Relaxed structures from a DFT study of a free-standing (-101) film of 8 cation layers cut from monoclinic (P21/c) Hf0.5Zr0.5O2; Hf and Zr in alternate planes, with 1 × (O replaced by 2 F) on each face per 35 Å² cell

They can include metastable forms, forms that only their symmetry keeps from distorting, and reference structures, such as a clean host or a free molecule. Many lattices were held, and may come from another functional. Learned potentials proposed many of the starting structures, and made any amorphous part.

A film (4 F, 8 Hf, 30 O and 8 Zr atoms), relaxed in r2SCAN+rVV10:
50
Lattice="5.2088 0 0 0 6.7262 0 0 0 32.1" pbc="T T F"
F 0.081 0.892 6.977
F 0.721 3.125 8.212
Hf 0.088 1.028 8.868
O 1.17 5.916 9.056
O 3.915 6.25 9.26
Zr 5.014 4.465 9.479
O 4.08 2.507 9.73
O 1.58 1.384 10.23
Zr 2.357 6.147 10.725
O 1.263 4.124 10.946
O 3.817 4.572 11.24
Hf 2.782 2.631 11.325
O 3.504 0.747 11.87
O 0.857 6.287 12.198
Hf 0.187 4.38 12.833
O 1.246 2.41 12.94
O 3.921 2.869 13.183
Zr 4.971 0.888 13.316
O 4.272 5.673 13.943
O 1.679 4.578 14.196
Zr 2.366 2.624 14.787
O 1.319 0.637 14.938
O 3.848 1.11 15.178
Hf 2.791 5.875 15.338
O 3.443 3.941 15.948
O 0.838 2.806 16.151
Hf 0.187 0.872 16.761
O 1.244 5.637 16.921
O 3.923 6.11 17.162
Zr 4.97 4.123 17.313
O 4.283 2.17 17.904
O 1.667 1.074 18.156
Zr 2.366 5.858 18.783
O 1.316 3.878 18.917
O 3.85 4.337 19.16
Hf 2.791 2.367 19.267
O 3.46 0.459 19.902
O 0.897 6 20.228
Hf 0.177 4.116 20.775
O 1.213 2.175 20.859
O 3.867 2.623 21.154
Zr 4.961 0.6 21.375
O 4.186 5.363 21.872
O 1.477 4.242 22.367
Zr 2.408 2.283 22.621
O 1.31 0.497 22.841
O 3.773 0.832 23.044
Hf 2.692 5.72 23.232
F 3.323 3.622 23.889
F 2.687 5.857 25.123
